Relaxed structures: amorphous SiO2/HfO2 with an oxide layer of 50% Al and 50% Be

Each slab has the added oxide between SiO2 below and HfO2 above. Learned potentials melted, quenched and relaxed it. DFT then relaxed only its middle, for up to 12 steps.

A slab (Al4Be4Hf24O106Si24), relaxed in r2SCAN:
162
Lattice="10.5 0 0 0 10.5 0 0 0 28" pbc="T T F"
O 7.792 6.409 5.301
O 9.318 0.576 5.414
O 5.131 6.697 5.409
O 0.735 9.336 5.438
O 4.4 3.028 5.491
O 6.5 4.325 5.453
O 9.634 3.344 5.584
O 7.236 1.981 5.739
O 1.735 3.892 5.676
O 2.828 7.731 5.698
O 10.344 5.91 5.792
Si 6.416 5.857 5.875
Si 8.843 1.992 6.074
Si 5.953 2.95 6.055
O 9.013 8.357 6.054
Si 0.259 4.372 6.195
Si 9.833 9.723 6.15
Si 9.035 6.769 6.256
Si 2.049 9.017 6.295
Si 3.193 3.701 6.404
O 2.794 10.474 6.403
Si 3.943 6.858 6.511
O 3.531 5.275 6.885
O 3.059 2.506 7.526
O 6.294 5.914 7.504
O 9.304 1.963 7.643
O 5.747 2.725 7.644
O 4.352 7.884 7.747
Si 2.815 0.906 7.756
O 0.318 4.396 7.822
O 8.743 6.346 7.829
O 1.593 8.544 7.778
O 9.842 10.011 7.75
O 1.346 0.961 8.446
Si 10.226 0.905 8.477
O 3.918 0.04 8.641
Si 7.461 5.685 8.606
O 7.516 4.09 8.923
Si 4.44 9.017 8.892
O 1.688 6.337 9.08
Si 6.221 3.097 9.156
Si 1.07 4.813 9.203
Si 1.704 7.905 9.231
O 5.796 9.014 9.734
O 6.943 1.77 9.771
O 2.215 3.942 9.839
O 7.227 6.457 9.95
O 3.197 8.442 9.898
O 9.514 0.894 9.972
O 4.978 3.591 10.008
O 10.235 4.998 10.164
O 0.668 8.442 10.355
Be 3.553 3.68 10.637
Si 8.073 1.18 10.733
Si 6.251 9.153 11.338
Be 7.443 6.674 11.364
Be 3.515 8.716 11.418
O 7.334 10.387 11.425
Si 10.055 5.224 11.71
Si 0.764 8.116 11.95
O 8.41 2.238 11.953
O 6.979 7.914 12.032
O 4.75 9.284 12.044
O 3.39 3.512 12.179
O 8.438 5.508 12.173
O 0.298 6.578 12.201
O 2.397 8.097 12.278
O 10.44 3.892 12.548
O 0.117 9.193 12.893
Si 9.42 2.73 13.113
O 4.409 6.244 13.383
Si 3.561 3.045 13.663
O 10.085 1.484 13.833
Si 8.21 5.296 13.83
O 3.861 1.487 13.869
Hf 3.256 7.649 14.095
Al 10.098 10.27 14.142
O 8.603 3.726 14.235
O 6.714 5.643 14.15
O 4.987 3.717 14.343
Si 5.172 5.32 14.414
O 9.183 6.335 14.525
O 1.792 6.645 14.645
O 2.695 9.506 14.649
Al 4.092 0.072 14.71
O 2.368 3.533 14.705
O 8.561 9.61 14.696
O 5.621 9.681 14.841
Be 7.135 9.961 14.988
Al 0.221 6.376 15.212
O 0.314 9.965 15.787
O 4.696 5.549 15.99
O 0.226 4.978 16.308
O 3.801 7.946 16.411
O 3.852 0.044 16.54
O 0.181 7.62 16.519
O 7.308 2.532 16.578
Hf 1.879 3.618 16.602
O 7.402 5.011 16.639
O 7.268 10.35 16.588
O 7.276 7.897 16.681
Hf 2.004 9.257 16.676
O 0.231 2.44 16.803
O 3.84 2.856 16.797
Hf 9.076 9.164 16.761
Hf 5.683 3.835 16.897
Hf 9.031 3.76 16.903
Hf 5.564 9.184 16.98
O 2.224 5.331 17.811
Hf 3.897 6.508 17.936
O 1.812 0.202 18.023
O 9.351 0.227 18.032
Hf 7.373 1.224 18.117
Hf 3.764 1.352 18.129
Hf 0.392 6.409 18.14
Hf 7.372 6.458 18.067
Al 0.371 1.331 18.284
O 5.516 5.29 18.338
O 9.185 5.308 18.309
O 5.545 0.101 18.399
O 2.064 7.875 18.424
O 5.488 7.83 18.522
O 9.11 7.874 18.514
O 2.021 2.592 18.566
O 5.628 2.59 18.552
O 8.931 2.663 18.594
O 0.312 1.464 20.194
O 3.81 1.465 20.194
O 7.311 1.466 20.195
O 0.312 6.715 20.186
O 3.813 6.716 20.186
O 7.314 6.716 20.187
O 0.313 3.991 20.384
O 3.809 3.991 20.381
O 7.311 3.992 20.383
O 0.312 9.243 20.383
O 3.817 9.244 20.383
O 7.315 9.245 20.38
Hf 2.061 2.874 20.676
Hf 5.56 2.877 20.673
Hf 9.061 2.876 20.675
Hf 2.064 8.128 20.666
Hf 5.565 8.128 20.667
Hf 9.063 8.127 20.669
Hf 0.313 0.211 21.777
Hf 3.815 0.211 21.776
Hf 7.314 0.212 21.777
Hf 0.314 5.463 21.771
Hf 3.811 5.464 21.769
Hf 7.312 5.464 21.771
O 5.558 1.508 22.149
O 9.064 1.506 22.149
O 2.061 6.756 22.139
O 5.562 6.759 22.141
O 9.065 6.757 22.143
O 2.06 1.504 22.152
O 2.063 4.314 22.201
O 5.56 4.318 22.195
O 9.061 4.316 22.198
O 2.065 9.562 22.196
O 5.567 9.565 22.198
O 9.061 9.563 22.201

A slab (Al4Be4Hf24O106Si24), relaxed in r2SCAN:
162
Lattice="10.5 0 0 0 10.5 0 0 0 28" pbc="T T F"
O 3.676 7.601 5.225
O 5.307 5.463 5.44
O 3.082 10.198 5.358
O 2.122 2.226 5.521
O 2.661 4.949 5.515
O 0.123 4.007 5.716
O 5.762 9.239 5.731
Si 3.829 6.07 5.822
O 0.396 0.261 5.949
Si 4.127 9.036 5.903
O 7.866 4.524 5.973
O 7.292 7.121 5.965
O 8.358 9.813 6.028
Si 1.979 0.696 6.097
O 8.884 2.026 6.074
Si 1.704 3.715 6.078
Si 6.698 5.622 6.32
Si 9.169 3.607 6.398
Si 7.172 8.71 6.397
Si 9.377 0.523 6.527
O 3.804 6.419 7.404
O 4.008 9.13 7.52
O 2.336 0.606 7.692
O 1.901 3.538 7.68
O 6.119 5.39 7.872
O 9.402 3.874 7.984
O 7.287 8.563 8.031
O 9.405 0.626 8.153
O 8.967 6.445 8.267
Si 3.455 10.267 8.516
Si 4.685 5.792 8.595
Si 9.754 5.168 8.888
O 0.86 5.498 8.941
Si 8.414 7.812 8.942
O 4.608 0.813 9.038
Si 2.056 4.361 9.051
O 3.665 4.649 9.084
O 9.588 8.867 9.35
Si 9.723 10.482 9.596
O 2.729 9.473 9.741
O 4.763 6.869 9.762
O 0.653 0.405 10.218
O 9.3 4.712 10.355
O 7.811 7.332 10.366
O 1.95 3.617 10.51
O 8.567 0.51 10.619
Si 4.611 1.366 10.605
O 4.523 2.971 10.838
Si 1.993 10.273 10.97
O 6.06 0.976 11.24
O 3.238 0.82 11.33
Si 4.553 6.597 11.348
Si 3.27 3.794 11.483
Si 7.597 1.305 11.641
O 7.917 2.913 11.718
O 3.522 5.39 11.685
Si 8.883 4.249 11.829
O 6.011 6.002 11.764
Si 7.389 6.817 11.82
O 4.299 7.979 12.09
O 1.457 9.589 12.298
O 8.356 5.677 12.483
O 7.13 8.239 12.684
O 10.154 3.849 12.753
O 3.066 3.2 12.991
Be 8.189 9.41 13.05
O 7.875 0.526 13.098
Al 5.411 8.321 13.38
O 9.532 8.786 13.432
Be 0.501 9.354 13.442
O 5.38 2.202 14.183
Si 3.885 2.776 14.31
Si 10.094 3.276 14.27
O 5.398 6.789 14.265
O 5.154 9.647 14.38
Be 7.802 1.42 14.5
O 0.707 2.186 14.586
O 8.621 2.721 14.581
O 2.294 6.375 14.704
Be 9.23 7.969 14.719
O 0.853 9.826 14.916
O 3.313 1.389 15.093
Al 5.205 0.663 15.155
Al 1.608 0.892 15.229
O 0.076 4.611 15.262
O 3.737 4.042 15.371
Si 0.936 6.053 15.487
Hf 4.16 6.176 15.463
O 10.431 7.334 15.538
O 7.998 8.292 15.549
O 6.987 0.68 15.643
Hf 7.123 9.454 16.789
O 4.517 7.606 16.887
Hf 0.292 9.273 16.907
O 1.411 0.519 16.956
O 1.452 5.707 17.033
O 5.372 2.603 17.133
O 5.331 5.178 17.06
O 5.009 10.248 17.053
O 8.814 2.715 17.224
O 8.692 5.229 17.243
O 8.964 10.223 17.184
O 1.783 3.087 17.322
O 2.065 8.482 17.431
Hf 3.674 3.753 17.5
Hf 7.083 3.791 17.563
Hf 10.444 3.976 17.56
Al 3.727 9.029 17.823
O 7.024 7.703 18.242
O 10.327 7.732 18.351
Hf 5.307 1.166 18.627
Hf 8.844 1.197 18.642
Hf 5.269 6.588 18.593
Hf 1.722 1.433 18.708
Hf 8.695 6.592 18.657
Hf 1.775 6.854 18.712
O 3.609 2.378 18.945
O 3.46 5.216 18.939
O 7.015 10.41 18.942
O 7.049 2.424 18.989
O 10.497 2.503 19.003
O 3.492 10.385 19.048
O 6.946 5.183 19.118
O 0.037 5.26 19.137
O 0.117 10.444 19.094
O 3.659 7.75 19.173
O 1.772 1.057 20.744
O 5.273 1.06 20.739
O 8.764 1.059 20.741
O 1.774 6.308 20.749
O 5.277 6.311 20.751
O 8.766 6.31 20.753
O 1.777 3.78 20.938
O 5.274 3.783 20.943
O 8.772 3.783 20.941
O 1.776 9.03 20.94
O 5.278 9.029 20.944
O 8.775 9.029 20.94
Hf 0.025 4.896 21.23
Hf 3.526 4.896 21.231
Hf 7.023 4.899 21.234
Hf 0.024 10.144 21.226
Hf 3.528 10.143 21.224
Hf 7.025 10.145 21.224
Hf 1.775 2.307 22.328
Hf 5.273 2.305 22.327
Hf 8.771 2.309 22.327
Hf 1.776 7.559 22.332
Hf 5.277 7.558 22.337
Hf 8.774 7.56 22.336
O 0.017 1.012 22.697
O 3.527 1.009 22.697
O 7.02 1.012 22.699
O 0.026 3.453 22.75
O 0.026 6.262 22.704
O 3.525 6.262 22.706
O 7.022 6.263 22.715
O 3.522 3.452 22.757
O 7.023 3.454 22.757
O 0.025 8.705 22.755
O 3.526 8.704 22.755
O 7.028 8.707 22.759

A slab (Al4Be4Hf24O106Si24), relaxed in r2SCAN:
162
Lattice="10.5 0 0 0 10.5 0 0 0 28" pbc="T T F"
O 2.317 4.683 5.192
O 4.77 3.497 5.386
O 10.159 4.002 5.355
O 4.715 6.122 5.463
O 7.372 3.883 5.745
Si 3.841 4.795 5.785
O 1.594 2.268 5.966
Si 1.159 3.825 5.981
O 6.919 7.622 5.997
O 6.469 1.469 6.218
O 2.811 0.039 6.339
Si 6.066 3.047 6.269
Si 8.874 3.632 6.306
O 8.157 9.908 6.339
Si 5.41 7.195 6.473
O 4.389 8.449 6.541
O 8.982 2.022 6.6
O 9.612 7.793 6.753
Si 7.846 0.887 6.895
Si 8.081 8.376 6.88
Si 2.26 1.358 7.115
Si 3.17 9.232 7.232
O 3.602 4.779 7.384
O 1.856 8.238 7.398
O 1.033 4.197 7.568
O 8.996 4.578 7.629
O 5.712 3.369 7.841
O 3.384 2.216 7.927
Si 0.318 7.854 7.874
O 5.585 6.609 7.988
O 1.217 0.791 8.218
Si 4.162 3.597 8.326
O 7.567 8.204 8.44
O 7.768 0.681 8.481
Si 10.361 4.846 8.482
O 0.245 6.421 8.648
O 3.718 9.927 8.608
O 10.392 9.069 8.85
Si 6.319 7.469 9.155
Si 0.534 10.469 9.434
O 10.22 3.923 9.783
O 5.666 0.863 9.861
O 4.1 3.874 9.942
O 5.476 8.615 9.91
Si 4.695 10.054 9.89
Si 7.287 1.025 9.963
O 10.131 1.147 10.096
O 7.947 2.469 10.347
O 6.64 6.343 10.286
O 1.5 9.814 10.53
Si 9.598 2.628 10.566
O 7.765 10.416 11.048
O 3.902 10.222 11.266
Si 3.908 4.426 11.441
O 3.386 5.926 11.478
Si 6.508 6.06 11.843
Si 2.425 9.808 11.844
O 9.937 2.948 12.076
O 5.44 4.748 12.275
O 3.165 3.394 12.465
O 7.849 5.615 12.521
O 2.655 8.363 12.542
Al 3.816 7.147 12.636
Si 8.085 10.377 12.635
O 5.725 7.295 12.656
O 1.826 0.337 12.891
O 9.172 9.246 12.952
Be 8.968 2.615 13.125
O 8.247 1.311 13.289
O 6.623 9.773 13.325
Be 6.559 8.193 13.877
Be 2.743 0.692 13.979
Si 2.841 3.385 14.097
Al 5.2 4.99 14.148
O 4.074 0.032 14.183
Al 8.215 5.663 14.216
Al 9.444 8.135 14.246
O 8.745 3.79 14.296
O 4.031 6.38 14.261
O 1.729 4.505 14.426
O 7.805 7.476 14.429
O 9.955 6.313 14.522
Si 5.591 10.364 14.509
O 2.329 1.982 14.813
O 4.263 3.72 14.777
O 6.193 1.183 15.202
O 6.629 5.166 15.153
O 5.74 8.926 15.361
O 10.49 8.888 15.418
O 10.074 1.818 15.581
Si 9.148 3.116 15.684
Be 3.795 6.857 15.675
Hf 0.798 5.542 15.784
O 2.41 7.01 16.45
O 10.044 4.166 16.598
Hf 1.245 1.811 16.684
O 7.905 3.094 16.778
O 4.88 6.735 16.777
O 2.136 3.543 17.041
Hf 0.942 8.573 17.019
O 2.006 10.423 17
Hf 6.402 1.599 17.078
O 7.612 10.302 17.068
O 10.498 6.779 17.224
Hf 6.217 5.151 17.271
O 7.456 6.916 17.261
Hf 6.3 8.637 17.34
O 5.229 3.229 17.47
O 5.026 0.289 17.63
O 10.168 1.678 18.254
O 10.027 8.914 18.419
Hf 3.467 3.614 18.528
Hf 3.529 6.846 18.492
Hf 3.396 10.274 18.549
Hf 8.846 0.043 18.594
Hf 9.091 3.545 18.626
Hf 9.022 6.911 18.578
O 4.722 8.538 18.61
O 4.799 5.28 18.756
O 2.631 1.686 18.92
O 7.485 4.936 18.865
O 2.217 8.551 18.918
O 7.534 1.685 19.004
O 2.319 5.251 19.032
O 9.96 5.178 19.1
O 7.547 8.722 19.067
O 3.432 3.416 20.656
O 8.683 3.413 20.659
O 3.428 6.923 20.654
O 8.68 6.912 20.658
O 3.434 10.414 20.652
O 8.685 10.407 20.66
O 0.907 3.416 20.848
O 0.903 6.917 20.847
O 0.908 10.415 20.847
O 6.159 3.414 20.853
O 6.154 6.914 20.85
O 6.159 10.414 20.852
Hf 2.024 1.665 21.137
Hf 7.274 1.663 21.145
Hf 2.021 5.168 21.138
Hf 7.271 5.166 21.144
Hf 2.023 8.666 21.136
Hf 7.273 8.664 21.143
Hf 4.687 3.413 22.24
Hf 9.939 3.413 22.241
Hf 4.684 6.915 22.238
Hf 9.937 6.914 22.24
Hf 4.687 10.413 22.237
Hf 9.942 10.411 22.239
O 3.396 1.667 22.609
O 8.648 1.666 22.615
O 3.392 5.17 22.609
O 8.646 5.166 22.614
O 3.394 8.67 22.609
O 8.646 8.663 22.616
O 0.588 1.663 22.66
O 5.836 1.663 22.666
O 0.586 5.165 22.663
O 5.832 5.165 22.666
O 0.588 8.664 22.663
O 5.835 8.662 22.665

A slab (Al4Be4Hf24O106Si24), relaxed in r2SCAN:
162
Lattice="10.5 0 0 0 10.5 0 0 0 28" pbc="T T F"
O 1.498 8.148 5.152
O 4.139 8.991 5.282
O 9.318 9.075 5.254
O 6.758 9.815 5.521
O 3.448 6.298 5.572
Si 2.994 7.885 5.755
Si 0.307 8.926 5.943
O 0.81 10.486 6.046
Si 5.265 9.789 6.208
Si 8.231 9.89 6.18
O 5.073 0.924 6.382
O 8.931 0.849 6.572
O 4.364 3.748 6.613
O 0.397 2.699 6.824
Si 3.603 5.219 6.833
Si 0.012 1.104 6.935
Si 4.455 2.186 7.219
O 2.082 4.79 7.263
O 2.952 1.601 7.418
O 2.825 8.132 7.363
O 10.45 8.149 7.362
O 5.263 8.869 7.585
O 8.076 9.159 7.613
Si 1.056 3.74 7.933
O 4.382 6.175 7.941
O 8.307 6.559 8.032
Si 4.171 7.804 8.221
Si 9.045 8.014 8.191
O 0.596 0.721 8.433
O 5.297 2.321 8.618
O 6.665 4.502 8.733
O 10.365 4.466 8.74
Si 2.056 1.378 8.751
O 1.832 2.94 9.156
Si 7.643 5.651 9.24
Si 5.693 3.544 9.62
O 2.674 0.393 9.826
O 4.364 8.14 9.831
O 9.151 8.287 9.775
O 4.358 4.239 10.169
Si 10.068 4.543 10.339
O 8.502 4.761 10.275
O 7.029 6.734 10.289
Si 7.927 7.99 10.806
O 6.818 9.14 10.792
O 6.502 3.05 10.933
O 0.106 5.924 10.966
Si 5.208 8.948 11.007
O 10.443 3.178 11.118
O 4.752 10.493 11.164
Si 3.267 0.567 11.322
O 0.205 0.577 11.496
Al 3.369 3.739 11.466
O 0.765 8.299 11.623
O 3.164 2.072 11.762
O 8.392 1.6 11.933
Si 9.978 1.928 12.036
Si 10.367 7.027 12.108
Si 7.404 2.862 12.248
O 2.188 4.821 12.158
O 8.797 7.696 12.186
Si 0.858 9.776 12.22
O 2.416 10.147 12.38
O 5.002 8.34 12.51
O 8.373 3.983 12.882
O 4.156 3.97 13.2
O 6.354 2.543 13.466
O 10.303 2.284 13.642
Si 2.751 4.938 13.649
O 0.178 6.452 13.567
O 7.066 9.536 13.62
O 0.017 9.72 13.642
Si 5.536 9.121 13.873
Be 9.406 3.72 13.967
Al 8.696 9.291 14.095
Si 5.241 3.376 14.247
O 3.411 6.284 14.179
O 4.615 10.332 14.395
O 2.034 4.124 14.833
Be 3.849 0.996 14.946
O 8.832 0.308 15.089
Hf 0.378 0.716 15.113
Al 9.895 6.331 15.117
O 5.557 7.977 15.077
O 5.628 4.69 15.158
Al 4.808 6.364 15.168
O 8.997 7.932 15.159
O 2.337 1.267 15.329
O 9.432 4.57 15.268
O 4.673 2.355 15.4
Be 7.65 0.72 15.93
O 0.113 2.035 16.586
Hf 2.091 3.144 16.555
O 7.48 2.106 16.683
O 0.027 6.819 16.72
O 0.282 9.933 16.838
O 4.532 6.649 16.854
O 7.155 10.069 16.905
Hf 5.73 3.479 17.151
Hf 9.176 3.532 17.223
O 3.768 4.106 17.236
O 7.415 4.641 17.197
O 7.437 7.478 17.211
Hf 9.254 8.401 17.241
O 0.612 4.302 17.318
Hf 5.631 8.402 17.362
O 3.763 9.394 17.406
Be 2.54 8.675 18.125
O 2.258 1.7 18.155
O 5.442 1.793 18.286
O 2.259 7.198 18.402
Hf 0.33 0.705 18.45
Hf 3.85 0.522 18.631
Hf 7.366 0.749 18.55
O 9.141 1.91 18.648
Hf 3.879 5.778 18.578
Hf 0.55 5.932 18.558
Hf 7.447 6.067 18.659
O 9.302 7.174 18.865
O 9.107 9.881 18.896
O 5.65 4.555 18.981
O 9.185 4.644 18.991
O 5.619 7.155 18.965
O 5.725 9.874 19.049
O 2.018 9.817 19.076
O 2.185 4.756 19.17
O 0.404 0.525 20.699
O 3.889 0.518 20.694
O 7.409 0.52 20.699
O 0.406 5.774 20.694
O 3.905 5.771 20.697
O 7.387 5.773 20.699
O 3.898 3.241 20.88
O 7.394 3.247 20.887
O 0.399 3.251 20.897
O 0.404 8.498 20.886
O 3.902 8.494 20.888
O 7.406 8.498 20.896
Hf 2.152 4.365 21.178
Hf 5.644 4.367 21.182
Hf 9.146 4.362 21.179
Hf 2.153 9.615 21.18
Hf 5.652 9.608 21.178
Hf 9.156 9.616 21.186
Hf 0.4 1.779 22.283
Hf 3.896 1.778 22.275
Hf 7.397 1.781 22.277
Hf 0.404 7.031 22.277
Hf 3.901 7.027 22.281
Hf 7.4 7.027 22.283
O 5.647 0.487 22.641
O 2.154 5.737 22.649
O 9.149 5.737 22.645
O 2.148 0.487 22.655
O 9.154 0.488 22.657
O 2.154 2.929 22.706
O 5.644 2.927 22.706
O 9.142 2.928 22.705
O 5.646 5.735 22.66
O 2.151 8.179 22.707
O 5.651 8.177 22.708
O 9.156 8.177 22.709

A slab (Al4Be4Hf24O106Si24), relaxed in r2SCAN:
162
Lattice="10.5 0 0 0 10.5 0 0 0 28" pbc="T T F"
O 9.98 6.447 5.157
O 8.835 9.25 5.178
O 1.002 4.284 5.503
O 8.344 1.584 5.585
Si 9.176 7.733 5.796
O 3.7 4.014 5.921
O 8.813 4.104 5.899
O 4.013 0.08 5.959
O 2.123 1.965 6.024
Si 10.143 5.045 5.998
O 7.734 7.048 5.988
O 5.351 8.254 5.952
Si 8.335 0.041 6.107
O 6.27 3.27 6.169
Si 2.203 3.553 6.329
Si 7.845 2.907 6.42
O 1.362 9.98 6.383
O 6.756 10.362 6.446
O 5.545 5.747 6.539
Si 2.582 0.539 6.611
Si 5.262 9.753 6.575
Si 5.084 4.227 6.737
Si 6.294 7.138 6.669
O 10.095 8.07 7.092
O 9.394 0.018 7.362
Si 0.196 9.522 7.448
O 10.331 5.324 7.6
O 1.98 3.914 7.917
O 7.871 2.614 8.035
O 2.798 0.661 8.211
O 6.611 7.559 8.216
O 4.989 9.603 8.162
O 4.756 4.007 8.307
Si 0.583 4.335 8.647
O 10.26 2.956 8.819
O 4.078 6.924 8.751
O 0.914 9.46 8.897
Si 4.624 5.405 9.248
Si 4.484 8.484 9.268
Si 8.785 2.62 9.355
Si 2.165 10.328 9.478
Si 6.752 7.189 9.806
O 6.097 5.686 9.877
O 3.234 9.228 9.993
O 0.837 4.93 10.069
O 8.84 1.313 10.325
O 8.247 3.784 10.353
O 3.587 4.965 10.373
O 5.627 8.234 10.409
O 8.152 7.332 10.489
O 1.691 0.798 10.721
O 0.171 7.016 11.414
Si 0.541 5.502 11.536
Be 9.269 7.531 11.473
O 3.072 2.738 11.671
Si 3.24 4.35 11.785
Si 8.637 0.994 11.905
Si 8.392 3.981 11.943
Si 2.204 1.467 12.113
O 7.556 10.376 12.14
O 9.834 4.626 12.248
O 1.906 5.084 12.342
O 7.164 4.854 12.485
O 9.999 0.625 12.725
O 8.216 2.469 12.68
O 4.467 4.557 12.794
O 2.924 0.208 12.871
O 8.911 8.143 12.893
Be 7.674 9.126 12.942
O 1.416 2.126 13.492
Si 5.9 4.737 13.482
O 0.688 7.236 14.145
O 5.803 6.153 14.235
Si 9.733 7.903 14.31
O 6.885 8.979 14.272
Si 3.205 0.119 14.453
O 6.138 3.477 14.463
Hf 0.039 0.807 14.605
Al 7.734 2.604 14.784
O 4.189 9.432 14.804
O 6.585 1.114 14.905
O 3.583 1.669 14.944
Al 2.2 2.998 14.948
O 8.902 3.925 14.899
Be 1.303 6.052 14.909
O 2.363 4.789 14.951
Hf 5.374 7.84 15.048
O 9.642 9.441 14.988
O 8.795 7.004 15.302
O 1.803 10.303 15.322
O 8.89 1.308 15.524
Hf 7.594 10.092 15.835
Be 3.557 5.149 15.89
Hf 5.328 2.07 16.146
O 0.94 2.411 16.072
Hf 9.147 5.282 16.188
O 0.576 5.964 16.276
O 4.006 6.645 16.282
O 4.146 3.806 16.45
O 6.506 8.188 16.598
O 7.074 3.022 16.755
Al 1.736 9.705 17.029
O 6.011 0.25 17.222
O 0.709 8.32 17.363
O 3.358 9.381 17.635
O 3.879 1.575 17.703
O 7.751 5.732 17.718
O 8.448 9.464 17.692
O 0.521 0.273 17.91
O 10.149 4.498 17.932
Hf 0.281 2.493 18.03
O 2.553 5.227 18.142
Hf 0.787 6.328 18.226
Hf 7.455 7.701 18.245
Hf 4.009 6.769 18.308
Al 10.079 9.256 18.371
Hf 3.806 3.595 18.481
Hf 7.293 3.81 18.528
O 5.196 5.189 18.612
Hf 4.601 10.491 18.564
O 8.924 2.51 18.953
O 1.988 2.69 19.007
O 9.424 7.597 19.011
O 5.585 7.989 19.019
O 5.681 2.648 19.053
O 2.256 7.455 19.111
O 0.39 3.908 20.644
O 3.888 3.907 20.647
O 7.393 3.911 20.65
O 0.394 9.157 20.657
O 3.903 9.161 20.655
O 7.399 9.162 20.66
O 0.395 1.383 20.838
O 3.894 1.385 20.845
O 0.395 6.637 20.843
O 3.894 6.637 20.842
O 7.394 6.638 20.849
O 7.395 1.388 20.851
Hf 2.143 2.502 21.129
Hf 5.643 2.503 21.136
Hf 9.146 2.503 21.132
Hf 2.145 7.753 21.137
Hf 5.646 7.754 21.141
Hf 9.146 7.756 21.142
Hf 0.392 5.166 22.227
Hf 3.891 5.167 22.229
Hf 7.393 5.168 22.233
Hf 0.397 10.421 22.234
Hf 3.896 10.419 22.236
Hf 7.396 10.42 22.241
O 2.141 3.877 22.597
O 5.642 3.877 22.603
O 9.143 3.879 22.601
O 2.148 9.128 22.606
O 5.646 9.13 22.611
O 9.146 9.129 22.614
O 2.143 1.07 22.66
O 5.643 1.07 22.665
O 9.149 1.071 22.662
O 2.143 6.317 22.658
O 5.64 6.317 22.665
O 9.145 6.318 22.662

A slab (Al4Be4Hf24O106Si24), relaxed in r2SCAN:
162
Lattice="10.5 0 0 0 10.5 0 0 0 28" pbc="T T F"
O 6.786 10.088 5.315
O 1.712 0.873 5.444
O 9.535 0.22 5.521
O 4.285 0.281 5.508
O 4.627 8.132 5.575
O 4.343 5.45 5.822
O 7.779 2.079 5.875
O 3.583 2.873 5.867
O 2.183 6.984 5.89
Si 5.308 9.598 5.926
Si 8.001 0.454 6.053
Si 3.167 1.306 6.076
O 9.868 6.897 6.2
Si 0.483 0.132 6.255
Si 3.774 6.914 6.286
O 8.024 4.979 6.466
O 0.832 9.074 6.529
Si 4.42 4.039 6.65
Si 0.841 7.464 6.678
Si 7.532 3.424 6.798
O 5.934 3.531 6.857
Si 8.569 6.41 7.089
O 7.524 7.674 7.331
O 5.565 9.463 7.523
O 7.997 10.326 7.582
O 0.487 0.898 7.702
O 3.092 1.121 7.681
O 3.866 6.94 7.931
O 8.294 2.97 8.15
Si 7.041 9.083 8.085
O 3.903 4.361 8.164
O 1.005 6.893 8.202
Si 1.804 0.98 8.647
O 9.058 6.115 8.599
Si 3.947 5.738 9.037
O 6.2 1.779 9.291
Si 10.384 6.653 9.345
O 1.74 10.011 9.383
Si 7.559 2.678 9.57
O 1.758 2.156 9.733
O 7.01 8.963 9.708
O 5.324 5.969 9.917
O 10.252 8.132 9.991
O 2.802 5.826 10.141
O 4.674 10.166 10.119
O 6.916 4.017 10.205
Si 0.706 9.363 10.445
Si 5.243 1.191 10.452
O 0.287 5.567 10.482
O 8.595 2.094 10.574
O 4.11 2.233 10.908
Si 6.02 9.552 10.856
Si 6.135 5.112 11.044
O 10.199 10.491 11.034
Si 2.495 2.357 11.174
Si 1.72 5.355 11.218
Be 9.48 1.303 11.398
O 6.333 0.524 11.548
O 2.013 3.835 11.662
O 1.498 9.015 11.822
O 5.911 8.46 12.043
O 5.006 4.563 12.128
O 7.211 5.751 12.092
O 2.091 1.246 12.234
O 1.759 6.343 12.508
O 9.998 1.627 12.827
Hf 0.783 10.455 12.963
Al 7.675 5.085 13.624
Si 5.615 8.182 13.583
Si 4.83 5.035 13.66
O 4.781 6.718 13.695
O 8.799 9.736 13.657
Si 1.258 6.915 13.917
O 0.094 8.044 14.015
O 9.001 3.968 14.092
O 3.414 4.556 14.21
Al 8.787 8.043 14.237
Al 9.898 2.494 14.296
O 8.741 6.305 14.34
O 4.465 9.017 14.346
O 6.194 4.644 14.541
O 1.961 0.018 14.625
Be 9.802 5.223 14.579
O 6.914 8.082 14.56
O 0.768 5.574 14.764
O 2.427 7.597 14.856
Be 4.002 7.425 14.993
Be 3.223 9.703 15.008
Si 8.495 10.471 15.066
O 0.837 2.876 15.215
O 7.154 0.752 15.319
O 9.773 0.975 15.332
Hf 2.315 4.308 15.832
O 8.538 9.201 16.212
Hf 1.274 1.087 16.325
O 4.79 7.123 16.294
O 4.308 4.425 16.632
O 3.135 9.543 16.573
O 2.707 2.456 16.691
O 7.968 2.822 16.706
O 2.307 6.051 16.902
O 7.506 6.111 16.876
Hf 6.571 8.005 16.936
Al 6.899 1.107 17.038
Hf 6.436 4.23 16.966
Hf 1.689 7.977 16.963
O 0.581 9.71 16.96
O 5.962 10.006 17.317
O 5.673 2.276 17.434
O 10.234 4.565 17.529
O 10.461 7.569 17.929
O 0.197 1.439 17.988
Hf 9.336 2.874 18.148
Hf 4.056 6.061 18.135
Hf 9.452 9.596 18.135
Hf 3.946 2.849 18.249
Hf 9.101 6.08 18.193
Hf 4.227 9.611 18.267
O 8.116 0.768 18.409
O 5.357 7.804 18.534
O 2.785 8 18.64
O 8.056 8.071 18.582
O 3.253 0.894 18.702
O 5.464 4.658 18.652
O 2.784 4.432 18.778
O 7.989 4.395 18.757
O 3.984 2.687 20.332
O 9.235 2.683 20.328
O 3.985 6.185 20.33
O 9.234 6.181 20.328
O 3.984 9.684 20.331
O 9.233 9.681 20.329
O 1.456 2.683 20.527
O 6.707 2.682 20.525
O 1.456 6.184 20.525
O 6.705 6.182 20.524
O 1.456 9.684 20.526
O 6.705 9.682 20.524
Hf 2.568 0.934 20.815
Hf 7.819 0.932 20.811
Hf 2.569 4.436 20.814
Hf 7.82 4.432 20.811
Hf 2.57 7.934 20.813
Hf 7.819 7.933 20.811
Hf 5.234 2.683 21.916
Hf 10.482 2.682 21.914
Hf 5.232 6.182 21.914
Hf 10.481 6.182 21.914
Hf 5.233 9.682 21.915
Hf 10.483 9.681 21.915
O 1.127 0.932 22.338
O 3.935 0.936 22.289
O 6.377 0.932 22.337
O 9.184 0.935 22.286
O 1.126 4.433 22.336
O 3.935 4.439 22.29
O 6.377 4.431 22.336
O 9.185 4.434 22.287
O 1.127 7.933 22.338
O 3.936 7.935 22.289
O 6.378 7.932 22.334
O 9.185 7.933 22.286
